Relaxed surfaces of SnMg2Ta2O9 (R-3c)

Miller indices refer to the conventional cell with roughly a = 5.1 Å, c = 41.7 Å. A slab's termination, or an adsorbate's site, needn't be the most stable one. Unless it was free, the lattice is the bulk crystal's, which may come from another functional.

A (10-14) slab (12 Mg, 54 O, 6 Sn and 12 Ta atoms), relaxed in r2SCAN:
84
Lattice="5.1625 0 0 0 15.0126 0 0 0 27.6693" pbc="T T F"
O 3.683 1.733 7.532
O 1.479 9.24 7.532
Mg 0.063 0.727 8.186
Mg 5.099 8.234 8.186
O 3.36 7.399 8.516
O 1.803 14.905 8.516
O 0.94 2.499 8.75
O 4.222 10.005 8.75
Ta 2.672 1.658 9.03
Ta 2.49 9.164 9.03
O 1.596 5.119 9.271
O 3.566 12.625 9.271
O 4.103 0.268 9.736
O 1.059 7.774 9.736
Sn 0.125 3.954 9.932
Sn 5.038 11.46 9.932
O 3.549 2.956 10.187
Ta 2.582 6.437 10.182
O 1.614 10.462 10.187
Ta 2.58 13.944 10.182
O 4.308 5.655 10.492
O 0.854 13.161 10.492
O 1.85 0.782 10.892
O 3.313 8.289 10.892
Mg 5.145 7.431 11.43
Mg 0.018 14.937 11.43
O 0.946 3.463 11.669
O 4.217 10.969 11.669
O 1.8 6.244 11.947
O 3.362 13.75 11.947
Mg 2.603 2.234 12.084
Mg 2.56 9.74 12.084
O 4.444 1.471 12.634
O 0.719 8.977 12.634
O 3.461 4.062 12.973
O 1.701 11.568 12.973
Ta 0.014 3.348 13.338
O 4.289 6.783 13.315
Ta 5.149 10.854 13.338
O 0.873 14.289 13.315
O 1.518 1.978 13.835
Sn 2.581 5.731 13.835
O 3.644 9.484 13.835
Sn 2.581 13.237 13.835
Ta 0.014 0.608 14.332
Ta 5.149 8.115 14.332
O 0.873 4.679 14.355
O 4.289 12.185 14.355
O 1.701 7.4 14.697
O 3.461 14.906 14.697
O 4.444 2.485 15.035
O 0.719 9.992 15.035
Mg 2.603 1.722 15.586
Mg 2.56 9.228 15.586
O 3.362 5.218 15.722
O 1.8 12.724 15.722
O 0.946 0.493 16.001
O 4.217 7.999 16.001
Mg 0.018 4.031 16.239
Mg 5.145 11.538 16.239
O 1.85 3.174 16.777
O 3.313 10.68 16.777
O 0.854 5.807 17.177
O 4.308 13.314 17.177
O 3.549 1 17.483
Ta 2.58 5.025 17.487
O 1.614 8.506 17.483
Ta 2.582 12.531 17.487
Sn 0.125 0.002 17.738
Sn 5.038 7.508 17.738
O 4.103 3.688 17.934
O 1.059 11.194 17.934
O 3.566 6.343 18.398
O 1.596 13.849 18.398
Ta 2.672 2.298 18.639
Ta 2.49 9.804 18.639
O 0.94 1.457 18.919
O 4.222 8.963 18.919
O 1.803 4.063 19.153
O 3.36 11.57 19.153
Mg 0.063 3.228 19.484
Mg 5.099 10.735 19.484
O 3.683 2.222 20.138
O 1.479 9.729 20.138

A (1 0 -1 10) slab (16 Mg, 72 O, 8 Sn and 16 Ta atoms), relaxed in r2SCAN:
112
Lattice="5.1625 0 0 0 20.2963 0 0 0 27.0404" pbc="T T F"
O 1.439 0.666 7.554
O 3.811 4.515 7.84
O 4.046 14.527 7.781
O 1.561 8.577 7.95
O 2.626 11.554 7.952
O 0.759 18.327 8.175
O 4.283 1.545 8.43
O 1.132 5.824 8.534
Ta 0.116 20.181 8.493
Ta 2.663 9.886 8.668
Mg 2.493 13.649 8.676
O 1.599 15.681 8.652
Mg 5.102 3.253 8.763
O 3.422 19.35 8.846
O 4.483 9.461 8.91
Sn 2.391 17.65 9.01
Mg 2.586 1.06 9.123
Sn 0.229 7.48 9.096
Ta 2.749 4.996 9.186
Ta 4.998 15.143 9.171
O 1.862 3.165 9.473
Mg 0.147 11.258 9.458
O 0.675 13.163 9.48
O 3.601 6.783 9.669
O 4.092 16.713 9.761
O 0.884 0.276 10.206
O 1.778 10.388 10.231
O 3.595 14.092 10.428
O 4.121 4.064 10.46
O 0.992 7.83 10.901
O 1.639 17.851 10.91
O 4.26 11.558 11.094
O 3.43 1.445 11.156
O 1.871 5.042 11.286
O 0.681 15.108 11.285
Ta 2.577 3.115 11.506
Ta 5.13 13.283 11.514
Mg 5.077 17.025 11.713
Mg 2.646 6.837 11.802
O 3.535 8.92 11.856
O 4.227 19.022 11.871
Sn 5.12 0.64 11.994
O 0.853 2.524 12.065
Mg 0.037 4.497 12.135
Sn 2.64 10.78 12.096
O 1.674 12.614 12.068
Mg 2.527 14.649 12.089
Ta 0.067 8.347 12.528
Ta 2.505 18.512 12.455
O 4.489 6.399 12.626
O 3.285 16.487 12.631
O 1.647 20.113 12.916
O 0.953 9.98 12.951
O 3.419 3.623 13.137
O 4.227 13.72 13.123
O 1.568 7.335 13.533
O 1.013 17.442 13.508
O 4.325 0.858 13.903
O 3.517 11.058 13.918
O 0.934 4.665 14.125
O 1.628 14.798 14.089
O 4.459 8.291 14.409
O 3.255 18.379 14.414
Ta 2.514 16.431 14.513
Ta 0.076 6.266 14.585
Sn 5.104 13.998 14.944
Mg 2.544 20.281 14.905
O 1.728 1.957 14.975
Sn 2.623 3.842 15.046
Mg 0.054 10.128 14.952
O 0.907 12.164 14.972
O 3.516 5.756 15.169
O 4.209 15.858 15.185
Mg 5.098 17.941 15.238
Mg 2.666 7.753 15.328
Ta 0.004 1.367 15.534
Ta 2.614 11.495 15.526
O 1.901 9.67 15.755
O 0.711 19.736 15.754
O 4.314 3.037 15.884
O 3.484 13.22 15.947
O 0.942 6.927 16.131
O 1.59 16.948 16.14
O 3.623 0.418 16.58
O 4.148 10.686 16.612
O 1.698 4.206 16.834
O 0.804 14.39 16.81
O 3.652 8.065 17.279
O 4.142 17.995 17.372
O 0.72 1.317 17.567
O 1.906 11.615 17.56
Mg 2.434 13.52 17.583
Mg 5.157 3.421 17.917
Ta 2.746 9.635 17.869
Sn 2.352 17.298 17.944
Ta 4.995 19.782 17.854
Sn 0.19 7.128 18.03
O 3.261 15.317 18.13
O 4.322 5.428 18.194
Mg 2.641 1.229 18.278
O 0.982 9.097 18.388
Mg 0.088 11.129 18.364
Ta 5.081 14.892 18.373
Ta 2.465 4.597 18.547
O 1.449 18.954 18.507
O 3.461 2.937 18.61
O 1.822 6.451 18.865
O 5.118 13.224 19.089
O 1.021 16.201 19.091
O 3.932 20.262 19.201
O 3.698 10.25 19.26
O 1.143 3.816 19.487

A (10-17) slab (12 Mg, 54 O, 6 Sn and 12 Ta atoms), relaxed in r2SCAN with the first 35 atoms held:
84
Lattice="5.1625 0 0 -2.5813 17.2821 0 0 0 27.1612" pbc="T T F"
O 1.731 10.215 11.365
O 0.882 7.435 11.622
O 1.492 4.735 11.798
Mg 2.581 12.18 11.77
Mg 0 14.573 11.827
O 0.882 2.035 11.974
O -0.85 16.538 12.232
O -0.849 11.136 12.582
O -1.835 13.946 12.55
Sn 2.581 1.089 12.689
Ta 0 3.558 12.69
Ta 2.581 15.903 12.689
O -0.746 5.515 12.829
O 3.43 8.325 12.797
O 3.432 2.923 13.147
O 4.281 0.144 13.405
Mg 2.581 4.888 13.552
Mg 0 7.281 13.609
O 1.089 14.726 13.581
O 1.7 12.026 13.757
O 0.85 9.246 14.014
O 1.835 6.654 14.332
O 0.849 3.845 14.365
Ta 2.581 8.611 14.472
Sn 0 11.08 14.472
Ta 2.581 13.549 14.472
O 1.732 1.033 14.579
O -1.835 15.506 14.611
O -0.85 12.913 14.929
O 3.463 10.134 15.187
Mg 0 14.878 15.334
O -1.089 7.434 15.363
Mg 2.581 17.272 15.391
O 3.463 4.734 15.539
O 4.312 1.955 15.796
O -1.182 12.877 7.504
O 1.04 16.895 8.204
Mg 2.449 12.104 8.417
O 1.543 14.007 8.442
O 2.526 2.553 8.716
O 0.727 11.403 8.929
Ta -0.177 13.193 8.975
Ta 2.511 0.804 9.145
Sn 2.362 15.682 9.182
O 1.014 5.586 9.332
O 0.683 0.398 9.366
O -0.981 14.95 9.559
Mg 2.584 4.61 10.04
O -1.567 12.13 10.031
Mg -0.135 2.07 10.24
O -1.021 9.421 10.216
O 3.467 6.603 10.308
O 4.398 3.9 10.664
O 3.384 1.058 10.773
Ta 0.052 5.904 10.833
Ta -0.011 10.88 10.877
Sn 2.637 8.358 11.045
O 0.683 12.864 10.985
O 1.619 15.669 11.003
O 1.668 13.824 16.066
O 0.727 16.598 16.079
Sn 0.014 3.815 16.18
O 0.912 11.03 16.294
Ta 2.582 1.284 16.409
Ta 2.6 6.291 16.396
O 1.818 8.188 16.404
O 1.573 2.789 16.922
O 0.888 5.51 16.857
O 1.067 0.104 17.102
Mg -0.105 7.744 17.164
Mg 2.62 10.028 17.248
O -1.031 14.675 17.297
O 3.62 6.463 17.847
O -0.84 9.409 17.81
O -1.706 11.926 17.838
Sn 2.445 13.622 17.967
Ta 0.152 11.056 18.052
Ta -0.086 16.121 18.105
O 3.378 0.761 18.16
O 1.654 15.446 18.6
O 0.804 12.819 18.676
Mg 2.526 17.265 18.728
O 1.473 10.127 18.847
O -1.062 16.481 19.579
